Relaxed point defects in Al6AsP5 (Cm)

Each is one defect in a periodic cell, named by the atoms that it adds and removes. Nearby atoms may have rearranged, and its site needn't be the most stable one. Unless it was free, the lattice is the bulk crystal's, which may come from another functional.

Si in place of one P atom (Al24As4P19Si, charge +3), relaxed in r2SCAN+rVV10:
48
Lattice="-5.6105 -5.8373 6.35 -5.6105 5.8373 6.35 -7.861 -5.8373 -6.3553" pbc="T T T"
Si -9.09 -4.1 -4.422
Al -7.887 -6.179 -3.824
Al -12.232 -9.528 -0.862
Al -12.336 -5.689 -0.866
Al -5.57 -1.967 -0.841
Al -12.34 -1.977 -0.675
Al -8.94 -3.813 -0.35
As -13.503 -11.438 0.049
As -10.063 -5.865 -0.047
P -6.682 -3.864 0.013
P -3.36 -1.93 -0.003
As -6.699 -0.008 0.029
P -13.473 -3.859 0.067
P -10.118 -1.863 0.052
Al -13.46 -7.755 2.183
Al -10.132 -5.87 2.431
Al -13.449 -4.03 2.436
Al -6.75 -3.88 2.411
Al -3.387 -1.978 2.35
Al -10.151 -1.935 2.447
Al -10.127 1.939 2.388
Al -3.844 1.941 2.403
Al -6.824 -0.019 2.453
P -11.281 -7.826 3.146
P -14.608 -5.947 3.173
P -7.891 -5.821 3.169
P -11.198 -3.907 3.233
P -4.513 -3.884 3.162
P -14.658 -2.172 3.222
P -7.913 -1.97 3.19
P -4.566 -0.071 3.161
P -11.291 0.022 3.214
P -7.89 1.948 3.204
Al -7.91 -5.867 5.512
Al -14.586 -5.817 5.524
Al -7.749 -1.863 5.525
Al -11.209 -3.851 5.603
Al -14.505 -2.056 5.581
Al -11.263 -0.005 5.576
Al -7.828 2.005 5.564
P -5.512 -1.781 6.21
P -15.685 -3.916 6.376
P -12.295 -1.944 6.412
As -8.978 0.027 6.375
P -8.712 -3.831 6.514
Al -12.405 -1.941 8.781
Al -8.976 0.021 8.789
P -10.16 -1.867 9.65

Si in place of one P atom (Al24As4P19Si, charge +2, atomic moments summing to 1.4 μB), relaxed in r2SCAN+rVV10:
48
Lattice="-5.6105 -5.8373 6.35 -5.6105 5.8373 6.35 -7.861 -5.8373 -6.3553" pbc="T T T"
Al -7.808 -5.983 -3.933
Si -9.02 -3.905 -3.197
Al -12.31 -9.675 -0.813
Al -12.414 -5.827 -0.823
Al -12.335 -2.024 -0.803
Al -5.579 -1.992 -0.804
Al -8.917 -3.839 -0.693
As -10.108 -5.864 -0.038
P -6.692 -3.904 0.015
P -3.365 -1.951 -0.008
P -10.116 -1.928 -0.007
Al -13.428 -7.669 2.341
Al -3.502 1.949 2.303
Al -10.104 -5.829 2.433
Al -13.481 -3.911 2.364
Al -6.731 -3.896 2.4
Al -10.096 -1.966 2.382
Al -3.376 -1.959 2.363
Al -6.766 -0.005 2.415
Al -10.098 1.935 2.362
P -11.239 -3.888 3.144
P -11.212 -7.81 3.161
P -14.613 -5.827 3.172
P -7.856 -5.843 3.153
P -4.492 -3.883 3.173
P -14.616 -2.004 3.169
P -7.859 -1.963 3.161
P -11.195 -0.005 3.174
P -4.502 -0.019 3.157
P -7.862 1.954 3.163
Al -7.924 -5.856 5.521
Al -14.634 -5.836 5.534
Al -11.224 -3.848 5.519
Al -14.557 -2.024 5.531
Al -7.845 -1.989 5.526
Al -7.845 1.99 5.527
Al -11.265 -0.021 5.552
As -12.34 -5.844 6.331
As -5.623 -5.818 6.332
P -15.713 -3.906 6.343
P -8.991 -3.899 6.295
P -12.348 -1.952 6.34
P -5.622 -1.956 6.332
As -8.969 -0.003 6.342
P -5.629 1.933 6.348
Al -12.372 -1.953 8.709
Al -8.994 0.005 8.776
P -10.13 -1.936 9.527

Si in place of one P atom (Al48As8P39Si, charge -1), relaxed in r2SCAN+rVV10:
96
Lattice="-4.4853 0 12.7027 13.4716 0 0.0053 6.7358 11.6747 0.0026" pbc="T T T"
As 6.735 0.003 0.002
P 3.361 1.942 0.009
P 6.734 3.894 0.006
As 3.371 5.843 0
As 10.109 5.832 0.005
P 6.737 7.769 0.008
P 13.473 7.79 0.011
P 10.104 9.727 0.007
P 16.843 9.739 0.012
Al 3.355 1.943 2.391
Al 10.1 1.942 2.384
Al 6.728 3.896 2.387
Al 13.475 3.903 2.38
Al 3.373 5.843 2.44
Al 10.108 5.826 2.446
Al 6.738 7.765 2.389
Al 13.473 7.793 2.391
Al 10.112 9.726 2.389
Al 16.847 9.742 2.396
Al 6.736 11.664 2.44
Al 13.458 11.672 2.444
P 5.606 1.96 3.177
Si 12.352 1.96 3.178
P 2.264 3.898 3.172
P 8.957 3.884 3.17
P 5.616 5.833 3.175
P 12.361 5.865 3.174
P 8.986 7.792 3.174
P 15.72 7.802 3.178
P 5.623 9.684 3.171
P 12.349 9.717 3.178
P 9.002 11.654 3.174
P 15.693 11.668 3.173
Al 2.19 0.009 5.534
Al 8.949 -0.001 5.534
Al 5.644 1.997 5.545
Al 2.262 3.833 5.538
Al 9.019 3.842 5.536
Al 5.569 5.833 5.538
Al 12.296 5.831 5.537
Al 9.005 7.836 5.543
Al 15.741 7.833 5.547
Al 5.63 9.685 5.538
Al 12.376 9.684 5.545
Al 12.371 2.004 5.556
As 4.492 0.003 6.349
P 1.129 1.942 6.38
P 7.871 1.942 6.353
P 4.491 3.895 6.353
P 11.224 3.908 6.391
As 7.865 5.837 6.352
As 14.595 5.837 6.353
P 4.495 7.773 6.351
P 11.231 7.784 6.354
P 7.857 9.735 6.354
P 14.599 9.735 6.359
As 4.493 11.67 6.379
Al 1.131 1.943 8.735
Al 7.865 1.944 8.73
Al 4.499 3.889 8.729
Al 11.222 3.905 8.748
Al 4.495 7.774 8.725
Al 11.231 7.789 8.727
Al 7.861 9.736 8.73
Al 14.6 9.731 8.734
Al 4.496 0.006 8.783
Al 1.122 5.836 8.782
Al 7.86 5.839 8.786
Al 4.482 11.665 8.796
P 0.004 0 9.532
P 6.747 0 9.529
P 3.372 1.961 9.525
P 10.106 1.961 9.537
P 0.002 3.879 9.533
P 6.743 3.878 9.531
P 3.376 5.831 9.524
P 10.111 5.856 9.528
P 6.74 7.799 9.527
P 13.475 7.798 9.531
P 3.372 9.698 9.527
P 10.109 9.723 9.528
Al -0.048 0 11.899
Al 6.7 0.011 11.902
Al 3.394 1.997 11.887
Al 10.117 1.996 11.911
Al 0.024 3.841 11.902
Al 6.77 3.83 11.907
Al 3.328 5.832 11.894
Al 10.061 5.852 11.887
Al 6.765 7.83 11.9
Al 13.5 7.838 11.904
Al 3.395 9.666 11.89
Al 10.135 9.686 11.9
P 5.597 1.941 12.695
P 9 3.922 12.69
As 2.265 11.65 12.69

Si in place of one P atom (Al48As8P39Si, charge +1, atomic moments summing to 0.9 μB), relaxed in r2SCAN+rVV10:
96
Lattice="-4.4853 0 12.7027 13.4716 0 0.0053 6.7358 11.6747 0.0026" pbc="T T T"
As 13.456 0.022 0.01
P 13.458 3.889 0.015
P 6.725 7.78 0.002
P 13.462 7.78 0.006
P 10.097 9.734 0.005
Al 10.013 1.94 2.314
Al 3.377 1.941 2.372
Al 6.715 3.898 2.37
Al 13.533 3.973 2.391
Al 10.085 5.829 2.426
Al 3.375 5.851 2.43
Al 6.746 7.767 2.374
Al 13.482 7.787 2.376
Al 10.117 9.712 2.378
Al 16.823 9.736 2.374
Al 6.806 11.578 2.445
Al 13.444 11.667 2.425
Si 12.273 1.939 3.145
P 5.611 1.959 3.175
P 2.275 3.88 3.186
P 8.944 3.89 3.171
P 5.611 5.844 3.177
P 12.333 5.854 3.19
P 8.98 7.796 3.176
P 15.715 7.794 3.182
P 5.593 9.689 3.188
P 12.346 9.703 3.179
P 9.023 11.663 3.189
P 15.68 11.658 3.171
Al 8.928 0.01 5.529
Al 5.64 1.998 5.542
Al 9.005 3.829 5.533
Al 5.583 5.841 5.543
Al 9.016 7.829 5.545
Al 15.749 7.838 5.549
Al 12.388 9.676 5.548
Al 12.459 2.007 5.626
Al 2.297 3.859 5.555
Al 12.316 5.85 5.558
Al 5.653 9.662 5.558
Al 8.963 11.657 5.555
As 11.235 -0.001 6.326
P 11.232 3.901 6.348
P 1.189 1.941 6.377
P 7.86 1.942 6.356
P 4.514 3.905 6.36
As 1.136 5.843 6.353
As 7.878 5.836 6.353
P 4.495 7.775 6.366
P 11.233 7.784 6.366
P 7.871 9.728 6.359
P 14.609 9.736 6.361
As 11.254 11.669 6.359
Al 1.145 1.944 8.745
Al 7.862 1.944 8.732
Al 4.497 3.898 8.734
Al 11.24 3.893 8.741
Al 4.498 7.78 8.741
Al 11.234 7.784 8.74
Al 7.867 9.732 8.734
Al 14.6 9.738 8.735
Al -2.232 0.013 8.783
Al 4.492 0.002 8.79
Al 1.126 5.84 8.787
Al 7.861 5.836 8.786
P 0.013 0.004 9.519
P 6.744 0.001 9.524
P 3.376 1.964 9.527
P 10.108 1.962 9.525
P 0.011 3.876 9.523
P 6.742 3.879 9.523
P 3.374 5.84 9.527
P 10.111 5.834 9.526
P 6.743 7.8 9.524
P 13.479 7.801 9.527
P 3.375 9.73 9.525
P 10.109 9.716 9.529
Al 6.673 -0.001 11.887
Al 3.368 1.999 11.88
Al 10.14 2.004 11.898
Al 0.019 3.846 11.891
Al 6.75 3.844 11.889
Al 3.321 5.836 11.888
Al 10.059 5.844 11.893
Al 6.759 7.832 11.889
Al 13.493 7.836 11.891
Al 3.397 9.673 11.9
Al 10.126 9.68 11.893
Al 6.687 11.672 11.888
P -1.118 1.941 12.702
P 5.581 1.945 12.656
P 2.235 3.902 12.7
As 5.614 5.842 12.7
As 12.347 5.838 12.707
P 12.346 9.73 12.707
As 8.975 11.672 12.697

Si in place of one P atom (Al48As8P39Si, atomic moments summing to 0.4 μB), relaxed in r2SCAN+rVV10:
96
Lattice="-4.4853 0 12.7027 13.4716 0 0.0053 6.7358 11.6747 0.0026" pbc="T T T"
P 13.463 3.898 0.03
P 16.839 9.733 0.006
As 6.73 11.672 0.013
Al 10.036 1.937 2.333
Al 3.356 1.938 2.377
Al 6.719 3.889 2.373
Al 13.483 3.967 2.437
Al 3.374 5.847 2.433
Al 10.095 5.834 2.435
Al 6.74 7.744 2.371
Al 13.474 7.805 2.379
Al 10.116 9.715 2.379
Al 16.836 9.731 2.383
Al 13.445 11.673 2.43
Al 6.753 11.583 2.478
Si 12.319 1.927 3.108
P 5.6 1.958 3.173
P 2.268 3.892 3.178
P 8.953 3.885 3.162
P 5.615 5.822 3.173
P 12.342 5.893 3.185
P 8.978 7.793 3.172
P 15.714 7.798 3.177
P 5.607 9.645 3.174
P 12.348 9.719 3.178
P 9.012 11.648 3.177
P 15.684 11.659 3.163
Al 8.933 0.009 5.522
Al 5.64 1.997 5.542
Al 9.007 3.834 5.526
Al 2.29 3.855 5.543
Al 5.579 5.837 5.537
Al 12.307 5.858 5.545
Al 9.01 7.832 5.541
Al 15.746 7.836 5.544
Al 5.643 9.663 5.538
Al 12.381 9.681 5.546
Al 8.952 11.661 5.539
Al 12.45 2.021 5.6
As 11.244 0.01 6.315
P 11.236 3.905 6.346
As 1.131 5.842 6.348
As 7.875 5.833 6.348
As 4.507 -0.001 6.353
P 1.181 1.941 6.372
P 7.864 1.942 6.355
P 4.507 3.901 6.357
P 4.495 7.772 6.358
P 11.229 7.789 6.367
P 7.863 9.729 6.351
P 14.607 9.739 6.353
Al 1.139 1.944 8.741
Al 7.861 1.943 8.733
Al 4.502 3.896 8.733
Al 11.231 3.897 8.735
Al 4.497 7.778 8.732
Al 11.231 7.786 8.74
Al 7.865 9.731 8.727
Al 14.599 9.734 8.729
Al -2.24 0.01 8.772
Al 4.496 0.002 8.787
Al 1.126 5.84 8.781
Al 7.86 5.837 8.783
P 0.007 0.001 9.516
P 3.375 1.962 9.515
P 10.108 1.962 9.533
P 0.005 3.878 9.518
P 6.746 3.879 9.53
P 3.376 5.836 9.521
P 10.11 5.839 9.53
P 6.743 7.798 9.524
P 13.479 7.8 9.528
P 3.376 9.722 9.515
P 10.108 9.719 9.527
P 13.482 11.673 9.53
Al 6.686 0.004 11.897
Al 3.377 1.997 11.873
Al 10.122 1.998 11.917
Al 0.021 3.843 11.89
Al 6.759 3.837 11.903
Al 3.326 5.832 11.886
Al 10.054 5.838 11.901
Al 6.762 7.832 11.893
Al 13.497 7.834 11.897
Al 3.393 9.679 11.893
Al 10.131 9.682 11.894
Al 6.686 11.672 11.889
As 2.245 0 12.693
P -1.121 1.941 12.7
P 5.585 1.942 12.665
P 2.242 3.896 12.697
As 5.62 5.837 12.703
As 12.351 5.838 12.705
P 2.251 7.772 12.695
P 8.985 7.785 12.706
P 5.616 9.731 12.702
